Relaxed structures from a DFT study of Sn on Si's site at the perfect 60° dislocation in Si (Fd-3m)

They can include metastable forms and reference structures, such as a clean host or a free molecule. Learned potentials proposed many of the starting structures, and made any amorphous part.

The defect in the dipole's cell (Si575Sn), relaxed in r2SCAN:
576
Lattice="18.2425 -18.9558 -1.0481 21.6862 18.9558 0.6063 0 0 15.3992" pbc="T T T"
Si 23.799 -0.437 -0.176
Si 25.936 0.395 -0.182
Si 17.626 -2.764 -0.06
Si 19.825 -16.2 0.006
Si 22.11 -15.402 0.02
Si 22.253 -5.939 0.05
Si 15.477 -3.599 0.007
Si 22.093 -3.578 -0.032
Si 24.298 -2.766 -0.009
Si 15.487 -15.434 0.062
Si 15.636 -13.084 0.131
Si 22.274 -13.034 0.07
Si 17.841 -12.253 0.086
Si 24.548 -12.271 0.111
Si 17.887 -9.895 0.105
Si 24.594 -9.877 0.108
Si 20.097 -9.092 0.081
Si 13.5 -6.834 0.143
Si 20.042 -6.731 0.05
Si 26.841 -6.651 0.124
Si 15.641 -5.952 0.086
Si 29.093 -3.307 0.144
Si 11.3 -3.177 0.141
Si 13.54 -9.153 0.173
Si 26.85 -9.076 0.168
Si 29.095 -5.76 0.188
Si 11.34 -9.883 0.339
Si 10.893 -0.93 0.331
Si 31.54 -2.639 0.351
Si 32.246 -0.336 0.45
Si 9.129 -6.138 0.48
Si 38.797 -0.426 0.509
Si 34.516 0.394 0.514
Si 6.913 -6.779 0.602
Si 9.144 -3.853 0.586
Si 34.956 2.73 0.725
Si 4.99 -2.745 0.753
Si 30.81 3.83 0.909
Si 33.02 6.764 0.876
Si 5.436 -0.41 0.966
Si 7.711 0.311 1.037
Si 1.147 0.413 0.971
Si 30.803 6.119 0.999
Si 8.402 2.62 1.132
Si 28.597 9.871 1.138
Si 29.064 0.884 1.163
Si 10.842 3.289 1.342
Si 10.841 5.743 1.296
Si 13.087 9.06 1.315
Si 26.387 9.166 1.321
Si 24.3 13.073 1.347
Si 17.675 5.91 1.434
Si 24.295 5.932 1.389
Si 13.094 6.634 1.36
Si 19.886 6.708 1.432
Si 26.424 6.854 1.354
Si 19.835 9.071 1.401
Si 15.343 9.861 1.374
Si 22.046 9.878 1.376
Si 22.095 12.238 1.394
Si 15.39 12.255 1.371
Si 17.664 13.019 1.412
Si 24.456 15.423 1.415
Si 15.619 2.724 1.496
Si 28.697 3.112 1.456
Si 17.825 3.545 1.517
Si 24.426 3.574 1.494
Si 17.831 15.388 1.46
Si 20.117 16.187 1.473
Si 22.282 2.743 1.56
Si 13.974 -0.459 1.675
Si 20.534 -0.418 1.731
Si 16.113 0.386 1.664
Si 22.71 0.4 1.74
Si 27.185 -0.305 1.763
Si 18.761 -15.399 1.943
Si 18.753 -3.572 1.881
Si 25.538 -3.508 1.948
Si 14.376 -2.809 1.926
Si 20.936 -2.767 1.871
Si 16.526 -16.239 1.966
Si 18.93 -13.039 2
Si 21.168 -12.239 1.995
Si 21.218 -9.873 2.006
Si 16.795 -9.1 2.035
Si 23.456 -9.085 2.023
Si 16.736 -6.747 2.012
Si 23.417 -6.706 1.987
Si 18.92 -5.932 1.968
Si 25.651 -5.891 2.026
Si 12.363 -3.908 2.045
Si 27.78 -2.618 2.005
Si 14.576 -12.264 2.065
Si 14.612 -9.927 2.094
Si 27.974 -9.922 2.112
Si 30.228 -6.621 2.138
Si 12.435 -6.19 2.121
Si 32.519 -5.883 2.245
Si 10.236 -9.164 2.302
Si 32.64 -3.498 2.284
Si 34.988 -2.763 2.346
Si 31.187 0.692 2.274
Si 10.229 -6.863 2.364
Si 35.507 -0.433 2.436
Si 8.125 -2.949 2.546
Si 37.775 0.38 2.454
Si 5.864 -5.959 2.551
Si 5.938 -3.633 2.647
Si 33.975 3.608 2.673
Si 10.846 -0.898 2.775
Si 31.778 2.92 2.765
Si 34.057 5.94 2.771
Si 2.191 -0.396 2.896
Si 4.48 0.406 2.935
Si 8.569 -0.668 2.958
Si 4.956 2.743 2.992
Si 29.716 6.828 2.974
Si 29.697 9.131 3.033
Si 7.301 3.465 3.059
Si 7.42 5.856 3.093
Si 27.551 6.049 3.24
Si 9.709 6.598 3.198
Si 11.962 9.901 3.222
Si 25.299 9.958 3.236
Si 12.148 2.623 3.322
Si 14.285 5.876 3.306
Si 16.52 6.69 3.346
Si 23.191 6.725 3.317
Si 16.481 9.07 3.309
Si 23.135 9.083 3.295
Si 18.72 9.858 3.325
Si 18.772 12.227 3.334
Si 25.339 12.279 3.264
Si 21.013 13.029 3.33
Si 25.556 2.79 3.422
Si 14.394 3.493 3.385
Si 27.641 3.721 3.414
Si 21.005 5.915 3.364
Si 21.189 15.389 3.387
Si 23.432 16.223 3.37
Si 12.69 0.305 3.503
Si 18.978 2.745 3.468
Si 21.156 3.555 3.459
Si 17.219 -0.427 3.632
Si 19.381 0.398 3.627
Si 23.925 -0.394 3.687
Si 26.094 0.483 3.691
Si 22.108 -3.557 3.817
Si 17.633 -2.77 3.797
Si 24.323 -2.743 3.842
Si 19.828 -16.195 3.856
Si 15.479 -15.433 3.902
Si 22.109 -15.394 3.869
Si 22.273 -13.029 3.919
Si 17.842 -12.252 3.933
Si 20.101 -9.086 3.929
Si 20.049 -6.722 3.897
Si 15.639 -5.959 3.941
Si 22.262 -5.925 3.898
Si 15.487 -3.604 3.852
Si 11.221 -2.999 3.855
Si 15.633 -13.079 3.97
Si 24.546 -12.267 3.958
Si 17.889 -9.892 3.953
Si 24.593 -9.875 3.957
Si 26.849 -9.077 4.017
Si 13.511 -6.874 4.048
Si 26.839 -6.653 3.973
Si 29.089 -5.764 4.034
Si 29.08 -3.315 3.985
Si 13.543 -9.185 4.051
Si 11.337 -9.908 4.194
Si 31.507 -2.644 4.191
Si 32.074 -0.311 4.215
Si 9.136 -6.097 4.317
Si 34.415 0.406 4.327
Si 6.922 -6.755 4.443
Si 9.136 -3.798 4.41
Si 38.811 -0.432 4.364
Si 5.014 -2.745 4.621
Si 34.94 2.731 4.563
Si 33.016 6.739 4.733
Si 1.137 0.421 4.814
Si 30.806 3.777 4.763
Si 5.537 -0.421 4.857
Si 30.802 6.076 4.858
Si 7.88 0.29 4.975
Si 8.434 2.626 4.993
Si 28.599 9.892 4.981
Si 26.423 6.862 5.128
Si 26.392 9.174 5.125
Si 10.855 3.297 5.2
Si 10.847 5.747 5.151
Si 24.296 5.942 5.239
Si 13.097 6.636 5.211
Si 13.088 9.061 5.166
Si 15.344 9.858 5.226
Si 22.046 9.877 5.227
Si 22.096 12.239 5.247
Si 15.392 12.25 5.224
Si 24.303 13.074 5.213
Si 15.605 2.723 5.346
Si 28.722 2.981 5.346
Si 24.445 3.586 5.333
Si 17.672 5.907 5.285
Si 19.885 6.706 5.285
Si 19.834 9.071 5.253
Si 17.665 13.014 5.262
Si 17.835 15.379 5.311
Si 24.47 15.426 5.282
Si 20.117 16.183 5.322
Si 22.297 2.752 5.389
Si 17.818 3.539 5.371
Si 13.842 -0.505 5.497
Si 16.008 0.375 5.5
Si 20.55 -0.416 5.56
Si 22.714 0.409 5.555
Si 18.76 -3.573 5.734
Si 20.942 -2.763 5.721
Si 27.249 -0.32 5.686
Si 16.522 -16.235 5.808
Si 18.76 -15.401 5.791
Si 18.927 -13.041 5.85
Si 21.167 -12.241 5.847
Si 23.416 -6.706 5.838
Si 18.93 -5.931 5.818
Si 12.291 -3.74 5.809
Si 25.54 -3.509 5.8
Si 14.378 -2.813 5.764
Si 14.596 -12.276 5.92
Si 21.217 -9.873 5.856
Si 16.801 -9.096 5.886
Si 23.456 -9.086 5.873
Si 16.746 -6.742 5.861
Si 12.386 -6.065 5.937
Si 25.651 -5.892 5.878
Si 27.787 -2.64 5.863
Si 14.63 -9.951 5.953
Si 27.975 -9.917 5.962
Si 30.229 -6.614 5.986
Si 10.24 -9.146 6.142
Si 32.518 -5.873 6.09
Si 32.641 -3.483 6.124
Si 10.221 -6.843 6.203
Si 34.988 -2.758 6.188
Si 35.471 -0.423 6.246
Si 31.376 0.655 6.225
Si 37.759 0.384 6.284
Si 5.881 -5.957 6.405
Si 8.186 -2.95 6.419
Si 29.096 0.879 6.415
Si 5.982 -3.626 6.511
Si 34.008 3.622 6.53
Si 31.82 2.938 6.629
Si 34.076 5.948 6.627
Si 2.17 -0.388 6.727
Si 4.44 0.42 6.745
Si 4.954 2.75 6.835
Si 29.708 6.848 6.81
Si 8.77 -0.726 6.915
Si 7.301 3.48 6.9
Si 7.419 5.867 6.938
Si 29.701 9.148 6.873
Si 9.709 6.605 7.046
Si 27.571 3.9 7.132
Si 27.501 6.182 7.056
Si 23.141 9.084 7.145
Si 11.963 9.906 7.072
Si 25.325 9.914 7.084
Si 25.36 12.252 7.113
Si 12.148 2.592 7.18
Si 14.386 3.483 7.238
Si 14.281 5.868 7.159
Si 21.014 5.914 7.214
Si 16.515 6.686 7.196
Si 23.199 6.73 7.17
Si 16.478 9.066 7.159
Si 18.715 9.857 7.175
Si 18.769 12.224 7.185
Si 21.007 13.026 7.18
Si 21.181 15.387 7.236
Si 23.415 16.234 7.212
Si 18.992 2.746 7.313
Si 25.56 2.795 7.259
Si 21.177 3.553 7.303
Si 17.219 -0.42 7.447
Si 12.752 0.278 7.425
Si 23.823 -0.401 7.523
Si 19.395 0.398 7.455
Si 25.963 0.445 7.513
Si 17.626 -2.762 7.639
Si 19.827 -16.198 7.708
Si 22.112 -15.401 7.721
Si 20.049 -6.723 7.75
Si 22.26 -5.926 7.749
Si 15.477 -3.598 7.706
Si 22.106 -3.56 7.668
Si 24.314 -2.739 7.689
Si 15.498 -15.433 7.757
Si 15.64 -13.081 7.83
Si 22.275 -13.033 7.77
Si 24.549 -12.27 7.811
Si 17.845 -12.25 7.785
Si 17.891 -9.891 7.804
Si 24.595 -9.875 7.808
Si 20.102 -9.086 7.78
Si 13.5 -6.833 7.842
Si 26.843 -6.649 7.824
Si 15.641 -5.951 7.785
Si 29.096 -3.304 7.843
Si 11.298 -3.18 7.841
Si 13.541 -9.151 7.871
Si 26.85 -9.075 7.868
Si 29.096 -5.758 7.888
Si 11.341 -9.881 8.038
Si 31.54 -2.634 8.049
Si 10.892 -0.932 8.029
Si 32.235 -0.326 8.144
Si 9.127 -6.142 8.179
Si 38.799 -0.426 8.21
Si 34.512 0.396 8.211
Si 6.912 -6.782 8.3
Si 9.143 -3.856 8.285
Si 34.97 2.73 8.414
Si 4.99 -2.743 8.452
Si 30.801 3.843 8.587
Si 33.027 6.769 8.574
Si 5.436 -0.409 8.666
Si 7.711 0.311 8.736
Si 1.148 0.415 8.672
Si 30.813 6.128 8.694
Si 8.401 2.62 8.832
Si 28.596 9.868 8.836
Si 29.051 0.917 8.858
Si 28.642 3.168 9.018
Si 10.841 3.289 9.041
Si 10.841 5.743 8.996
Si 26.437 6.821 9.037
Si 13.087 9.06 9.015
Si 26.396 9.141 9.005
Si 24.297 13.08 9.04
Si 17.674 5.911 9.132
Si 24.295 5.937 9.096
Si 13.093 6.634 9.06
Si 19.886 6.71 9.13
Si 19.834 9.073 9.099
Si 15.343 9.86 9.074
Si 22.045 9.877 9.074
Si 22.095 12.238 9.093
Si 15.39 12.255 9.072
Si 17.664 13.019 9.112
Si 24.455 15.429 9.112
Si 15.615 2.724 9.193
Si 22.305 2.747 9.244
Si 17.82 3.545 9.212
Si 24.456 3.583 9.18
Si 17.831 15.387 9.161
Si 20.117 16.187 9.174
Si 13.974 -0.459 9.373
Si 20.537 -0.414 9.429
Si 16.112 0.387 9.363
Si 22.714 0.405 9.438
Si 27.188 -0.291 9.462
Si 18.76 -15.398 9.644
Si 18.756 -3.569 9.58
Si 25.544 -3.497 9.646
Si 14.375 -2.809 9.625
Si 20.939 -2.762 9.57
Si 16.525 -16.238 9.667
Si 18.93 -13.038 9.7
Si 21.169 -12.238 9.695
Si 21.22 -9.87 9.705
Si 16.797 -9.097 9.734
Si 23.458 -9.081 9.723
Si 16.738 -6.744 9.71
Si 23.42 -6.701 9.686
Si 18.922 -5.929 9.667
Si 25.654 -5.883 9.725
Si 12.364 -3.908 9.745
Si 27.785 -2.607 9.704
Si 14.58 -12.26 9.764
Si 14.614 -9.924 9.792
Si 27.974 -9.922 9.812
Si 30.229 -6.62 9.837
Si 12.435 -6.19 9.82
Si 32.519 -5.882 9.944
Si 10.237 -9.162 10.001
Si 32.639 -3.495 9.982
Si 34.987 -2.762 10.046
Si 31.179 0.716 9.964
Si 10.23 -6.862 10.064
Si 35.505 -0.432 10.134
Si 5.864 -5.959 10.248
Si 8.125 -2.949 10.244
Si 37.774 0.381 10.153
Si 5.938 -3.633 10.345
Si 31.793 2.937 10.434
Si 33.988 3.616 10.352
Si 10.846 -0.898 10.474
Si 34.061 5.947 10.47
Si 2.192 -0.396 10.596
Si 4.48 0.407 10.635
Si 8.569 -0.668 10.657
Si 4.956 2.743 10.693
Si 29.718 6.829 10.669
Si 29.698 9.132 10.733
Si 7.301 3.465 10.759
Si 7.421 5.856 10.793
Si 27.554 6.048 10.942
Si 9.709 6.598 10.897
Si 11.962 9.902 10.922
Si 25.297 9.963 10.908
Si 25.338 12.282 10.949
Si 12.148 2.624 11.022
Si 27.644 3.717 11.037
Si 14.285 5.876 11.006
Si 16.519 6.691 11.045
Si 23.19 6.725 11.021
Si 16.481 9.07 11.009
Si 23.135 9.083 10.993
Si 18.72 9.858 11.025
Si 18.773 12.227 11.034
Si 21.013 13.029 11.029
Si 25.555 2.792 11.123
Si 14.394 3.494 11.084
Si 21.153 3.557 11.138
Si 21.003 5.917 11.062
Si 21.19 15.389 11.087
Si 23.432 16.223 11.069
Si 12.69 0.306 11.202
Si 18.976 2.745 11.156
Si 17.219 -0.426 11.33
Si 19.381 0.399 11.323
Si 23.923 -0.393 11.387
Si 26.091 0.484 11.389
Si 22.107 -3.557 11.516
Si 17.634 -2.769 11.495
Si 24.322 -2.741 11.541
Si 19.825 -16.196 11.557
Si 15.469 -15.433 11.6
Si 22.107 -15.394 11.569
Si 22.273 -13.029 11.618
Si 17.841 -12.252 11.633
Si 20.101 -9.086 11.628
Si 20.049 -6.722 11.596
Si 15.641 -5.957 11.64
Si 22.262 -5.924 11.597
Si 15.487 -3.603 11.551
Si 11.222 -2.997 11.554
Si 15.631 -13.078 11.67
Si 24.546 -12.267 11.658
Si 17.889 -9.892 11.653
Si 24.593 -9.875 11.656
Si 13.546 -9.183 11.75
Si 26.848 -9.077 11.716
Si 13.513 -6.872 11.747
Si 26.838 -6.652 11.672
Si 29.089 -5.763 11.733
Si 29.079 -3.313 11.684
Si 11.34 -9.904 11.892
Si 31.505 -2.64 11.888
Si 32.066 -0.305 11.903
Si 9.138 -6.094 12.016
Si 34.408 0.409 12.021
Si 6.923 -6.752 12.141
Si 9.136 -3.796 12.109
Si 38.81 -0.432 12.063
Si 5.015 -2.746 12.319
Si 34.926 2.735 12.258
Si 30.855 3.775 12.437
Si 33.015 6.741 12.433
Si 1.136 0.419 12.515
Si 5.537 -0.422 12.557
Si 30.801 6.077 12.553
Si 7.881 0.29 12.674
Si 8.434 2.626 12.693
Si 28.6 9.895 12.68
Si 26.404 6.903 12.799
Si 26.379 9.204 12.804
Si 28.805 2.877 12.871
Si 10.857 3.297 12.9
Si 10.848 5.747 12.85
Si 24.295 5.937 12.944
Si 13.097 6.636 12.911
Si 13.088 9.061 12.866
Si 15.344 9.859 12.925
Si 22.047 9.878 12.926
Si 22.097 12.239 12.946
Si 15.392 12.251 12.923
Si 24.305 13.07 12.907
Si 15.609 2.725 13.043
Si 24.41 3.573 13.02
Si 17.672 5.907 12.984
Si 19.884 6.706 12.984
Si 19.835 9.071 12.952
Si 17.666 13.014 12.962
Si 17.835 15.38 13.011
Si 24.472 15.423 12.979
Si 20.117 16.184 13.021
Si 22.267 2.748 13.072
Si 17.823 3.54 13.066
Si 13.844 -0.501 13.197
Si 16.01 0.377 13.198
Si 20.545 -0.419 13.258
Si 22.708 0.405 13.254
Si 18.757 -3.575 13.433
Si 20.939 -2.767 13.42
Si 27.238 -0.33 13.386
Si 16.511 -16.234 13.508
Si 18.753 -15.403 13.491
Si 18.925 -13.043 13.55
Si 21.165 -12.243 13.546
Si 23.413 -6.71 13.537
Si 18.928 -5.934 13.518
Si 12.296 -3.731 13.508
Si 25.534 -3.516 13.5
Si 14.382 -2.807 13.463
Si 14.591 -12.279 13.62
Si 21.215 -9.875 13.555
Si 16.799 -9.099 13.585
Si 23.454 -9.089 13.572
Si 16.744 -6.744 13.561
Si 12.395 -6.054 13.636
Si 25.648 -5.897 13.576
Si 27.782 -2.647 13.564
Si 14.627 -9.953 13.653
Si 27.975 -9.917 13.661
Si 30.228 -6.614 13.685
Si 10.258 -9.123 13.841
Si 32.517 -5.872 13.789
Si 32.639 -3.481 13.821
Si 10.231 -6.825 13.903
Si 34.986 -2.757 13.887
Si 35.467 -0.42 13.942
Si 31.382 0.635 13.928
Si 37.755 0.384 13.982
Si 5.882 -5.957 14.104
Si 8.186 -2.949 14.118
Si 29.106 0.849 14.098
Si 5.982 -3.626 14.21
Si 33.996 3.616 14.235
Si 31.808 2.925 14.334
Si 34.07 5.944 14.328
Si 2.17 -0.392 14.426
Si 4.44 0.418 14.445
Si 4.954 2.749 14.534
Si 29.737 6.887 14.508
Si 8.77 -0.726 14.615
Si 7.301 3.48 14.599
Si 7.419 5.866 14.637
Si 29.724 9.18 14.571
Si 27.501 6.386 14.745
Si 9.708 6.605 14.746
Sn 27.558 3.924 14.794
Si 23.141 9.086 14.844
Si 11.963 9.907 14.771
Si 25.323 9.918 14.783
Si 25.36 12.254 14.812
Si 12.151 2.593 14.88
Si 14.391 3.483 14.938
Si 14.282 5.869 14.858
Si 21.011 5.913 14.914
Si 16.516 6.686 14.896
Si 23.195 6.732 14.869
Si 16.479 9.066 14.859
Si 18.717 9.856 14.875
Si 18.77 12.224 14.885
Si 21.008 13.026 14.879
Si 21.181 15.386 14.936
Si 23.417 16.228 14.912
Si 18.99 2.745 15.013
Si 25.402 2.698 14.963
Si 21.173 3.552 15.003
Si 17.219 -0.421 15.147
Si 12.753 0.279 15.125
Si 19.395 0.397 15.156
